Relaxed surfaces of InCaN2Ni6 (Fm-3m)

Miller indices refer to the conventional cell with roughly a = 7.8 Å. A slab's termination, or an adsorbate's site, needn't be the most stable one. Unless it was free, the lattice is the bulk crystal's, which may come from another functional.

A (111) slab (3 Ca, 3 In, 6 N and 18 Ni atoms), relaxed in r2SCAN with the first 10 atoms held:
30
Lattice="5.4709 0 0 -2.7355 4.738 0 0 0 27.3043" pbc="T T F"
N 0 3.159 11.977
Ni 0 1.579 13.094
Ca 2.735 1.579 13.094
Ni -1.368 3.948 13.094
Ni 1.368 3.948 13.094
N 0 0 14.211
Ni 1.368 0.79 15.327
Ni 4.103 0.79 15.327
In 0 3.159 15.327
Ni 2.735 3.159 15.327
Ca 0 3.159 7.878
N 0 0 8.031
Ni 1.416 0.818 8.74
Ni 4.055 0.818 8.74
Ni 2.735 3.102 8.74
N 2.735 1.579 9.84
Ni -1.303 2.407 10.811
Ni 1.303 2.407 10.811
Ni 0 4.663 10.811
In 0 0 10.916
N 2.735 1.579 16.451
Ni -1.345 2.382 17.521
Ni 1.345 2.382 17.521
Ni 0 4.712 17.521
Ca 0 0 17.573
N 0 3.159 18.714
Ni 0 1.573 19.689
Ni -1.373 3.951 19.689
Ni 1.373 3.951 19.689
In 2.735 1.579 19.982

A (111) slab (6 Ca, 6 In, 12 N and 36 Ni atoms), relaxed in r2SCAN with the first 22 atoms held:
60
Lattice="5.4709 0 0 0 9.476 0 0 0 28.421" pbc="T T F"
N 0 3.159 11.977
N 2.735 7.897 11.977
Ni 0 1.579 13.094
Ca 2.735 1.579 13.094
Ni 1.368 3.948 13.094
Ni 4.103 3.948 13.094
Ca 0 6.317 13.094
Ni 2.735 6.317 13.094
Ni 1.368 8.686 13.094
Ni 4.103 8.686 13.094
N 0 0 14.211
N 2.735 4.738 14.211
Ni 1.368 0.79 15.327
Ni 4.103 0.79 15.327
In 0 3.159 15.327
Ni 2.735 3.159 15.327
Ni 1.368 5.528 15.327
Ni 4.103 5.528 15.327
Ni 0 7.897 15.327
In 2.735 7.897 15.327
N 2.735 1.579 16.444
N 0 6.317 16.444
Ca 0 3.022 7.833
N 2.735 4.859 7.949
Ca 2.735 7.765 7.958
Ni 2.735 3.244 8.818
Ni 1.274 5.388 8.815
Ni 4.197 5.388 8.815
Ni 1.305 0.716 8.853
Ni 4.166 0.716 8.853
Ni 0 7.998 8.916
N 2.735 1.546 9.721
N 0 6.348 9.821
Ni 1.328 2.441 10.775
Ni 4.143 2.441 10.775
Ni 0 4.632 10.799
Ni 1.442 7.153 10.787
Ni 4.029 7.153 10.787
Ni 2.735 9.389 10.773
In 0 0.037 10.972
In 2.735 4.764 10.971
Ni 2.735 0.009 17.515
Ni 1.368 2.401 17.524
Ni 4.103 2.401 17.524
Ni 1.364 7.12 17.537
Ni 4.107 7.12 17.537
Ca 0 0.035 17.555
Ni 0 4.707 17.6
Ca 2.735 4.769 17.634
N 0 3.018 18.733
N 2.735 8.002 18.678
Ni 2.735 6.496 19.745
Ni 1.317 8.7 19.695
Ni 4.154 8.7 19.695
Ni 0 1.483 19.788
Ni 1.417 3.701 19.794
Ni 4.054 3.701 19.794
In 0 6.389 19.857
In 2.735 1.37 20.105
N 2.735 4.811 20.198

A (100) slab (3 Ca, 3 In, 6 N and 18 Ni atoms), relaxed in r2SCAN with the first 10 atoms held:
30
Lattice="5.4709 0 0 0 5.4709 0 0 0 24.6914" pbc="T T F"
N 2.735 0 11.379
Ni 1.368 1.368 11.379
Ni 4.103 1.368 11.379
N 0 2.735 11.379
Ni 1.368 4.103 11.379
Ni 4.103 4.103 11.379
Ca 0 0 13.313
Ni 2.735 0 13.313
Ni 0 2.735 13.313
In 2.735 2.735 13.313
N 2.735 0 7.521
Ni 1.258 1.258 7.515
Ni 4.213 1.258 7.515
N 0 2.735 7.521
Ni 1.258 4.213 7.515
Ni 4.213 4.213 7.515
Ca 2.735 2.735 9.315
Ni 2.735 0 9.429
Ni 0 2.735 9.429
In 0 0 9.492
N 2.735 0 15.198
N 0 2.735 15.198
Ni 1.44 1.44 15.29
Ni 4.031 1.44 15.29
Ni 1.44 4.031 15.29
Ni 4.031 4.031 15.29
Ni 2.735 0 16.992
Ni 0 2.735 16.992
In 0 0 17.415
Ca 2.735 2.735 17.832

A (311) slab (10 Ca, 10 In, 20 N and 60 Ni atoms), relaxed in r2SCAN with the first 38 atoms held:
100
Lattice="9.476 0 0 3.1587 10.4761 0 0 0 26.6841" pbc="T T F"
Ni 2.369 0.714 11.592
Ni 7.107 0.714 11.592
Ni 3.159 3.333 11.592
Ca 7.897 3.333 11.592
Ni 3.948 5.952 11.592
Ni 8.686 5.952 11.592
Ni 4.738 8.571 11.592
Ca 9.476 8.571 11.592
N 4.738 4.286 12.176
N 6.317 9.524 12.176
In 0 0 12.759
Ni 4.738 0 12.759
Ni 0.79 2.619 12.759
Ni 5.528 2.619 12.759
In 1.579 5.238 12.759
Ni 6.317 5.238 12.759
Ni 2.369 7.857 12.759
Ni 7.107 7.857 12.759
N 6.317 0.952 13.342
N 7.897 6.19 13.342
Ca 3.159 1.905 13.925
Ni 7.897 1.905 13.925
Ni 3.948 4.524 13.925
Ni 8.686 4.524 13.925
Ca 4.738 7.143 13.925
Ni 9.476 7.143 13.925
Ni 5.528 9.762 13.925
Ni 10.266 9.762 13.925
N 9.476 2.857 14.508
N 11.055 8.095 14.508
Ni 0.79 1.19 15.092
Ni 5.528 1.19 15.092
Ni 1.579 3.809 15.092
In 6.317 3.809 15.092
Ni 2.369 6.428 15.092
Ni 7.107 6.428 15.092
Ni 3.159 9.048 15.092
In 7.897 9.048 15.092
In 9.751 2.77 7.979
In 11.09 8.09 7.954
Ni 8.439 0.298 8.144
Ni 10.037 5.567 8.131
N 5.113 7.077 8.131
Ca 3.198 4.869 8.305
Ni 5.994 5.507 8.286
Ni 6.691 7.914 8.296
Ca 4.684 9.877 8.256
Ni 4.931 2.665 8.445
Ni 4.19 0.253 8.457
N 6.396 3.767 8.778
N 8.066 9.036 8.846
Ni 7.252 2.165 9.206
Ni 8.038 4.655 9.219
Ni 2.562 2.068 9.339
Ni 8.745 7.292 9.284
Ni 9.553 10.067 9.294
Ni 3.9 7.392 9.401
N 7.976 0.505 9.87
N 9.535 5.65 9.861
Ni 9.613 1.36 10.36
Ni 10.402 4.017 10.353
Ni 5.421 4.133 10.391
Ni 11.115 6.564 10.394
Ni 6.974 9.262 10.414
Ni 11.959 9.346 10.394
In 4.786 1.422 10.586
In 6.342 6.655 10.559
N 1.628 2.364 10.982
N 3.109 7.636 11.043
N 3.097 4.662 15.689
N 4.747 10.12 15.66
Ni 8.687 3.067 16.208
Ni 10.307 8.321 16.217
Ni 5.546 8.556 16.23
Ca 7.838 0.482 16.266
Ni 4.628 5.526 16.263
Ca 9.471 5.674 16.313
Ni 3.208 0.41 16.369
Ni 4.031 3.135 16.393
N 4.791 1.388 16.836
N 7.396 6.323 17.018
Ni 2.417 5.182 17.399
Ni 3.952 10.327 17.353
Ni 7.093 4.59 17.475
Ni 8.158 7.906 17.485
Ni 6.211 2.366 17.561
In 3.457 7.674 17.607
Ni 8.645 10.246 17.573
Ni 5.903 6.787 17.711
N 7.901 2.949 17.955
N 9.733 8.782 17.996
Ni 4.011 1.626 18.446
Ni 9.401 3.926 18.449
Ni 10.504 7.088 18.381
Ni 8.7 1.433 18.542
N 10.506 5.303 18.532
Ni 11.312 9.529 18.46
In 1.652 2.02 18.779
Ca 4.556 4.379 19.031
Ca 6.115 9.446 19.001

A (110) slab (4 Ca, 4 In, 8 N and 24 Ni atoms), relaxed in r2SCAN with the first 16 atoms held:
40
Lattice="5.4709 0 0 0 7.7371 0 0 0 25.9619" pbc="T T F"
In 0 0 11.613
Ni 2.735 0 11.613
N 2.735 1.934 11.613
Ca 0 3.869 11.613
Ni 2.735 3.869 11.613
N 2.735 5.803 11.613
Ni 1.368 1.934 12.981
Ni 4.103 1.934 12.981
Ni 1.368 5.803 12.981
Ni 4.103 5.803 12.981
Ni 0 0 14.349
Ca 2.735 0 14.349
N 0 1.934 14.349
Ni 0 3.869 14.349
In 2.735 3.869 14.349
N 0 5.803 14.349
Ni 1.36 2.225 7.925
Ni 4.111 2.225 7.925
Ca 2.735 7.462 8.091
In 2.735 4.11 8.808
Ni 0 4.342 8.839
Ni 0 0.244 8.95
N 0 6.174 8.961
N 0 2.331 9.109
Ni 1.421 5.967 10.19
Ni 4.05 5.967 10.19
Ni 1.421 1.798 10.316
Ni 4.05 1.798 10.316
Ni 1.314 5.667 15.646
Ni 4.157 5.667 15.646
Ni 1.315 2.098 15.772
Ni 4.156 2.098 15.772
N 2.735 6.199 16.853
N 2.735 2.306 17.001
Ni 2.735 4.112 17.012
Ni 2.735 0.474 17.123
In 0 0.241 17.154
Ca 0 3.594 17.871
Ni 1.375 6.094 18.037
Ni 4.096 6.094 18.037
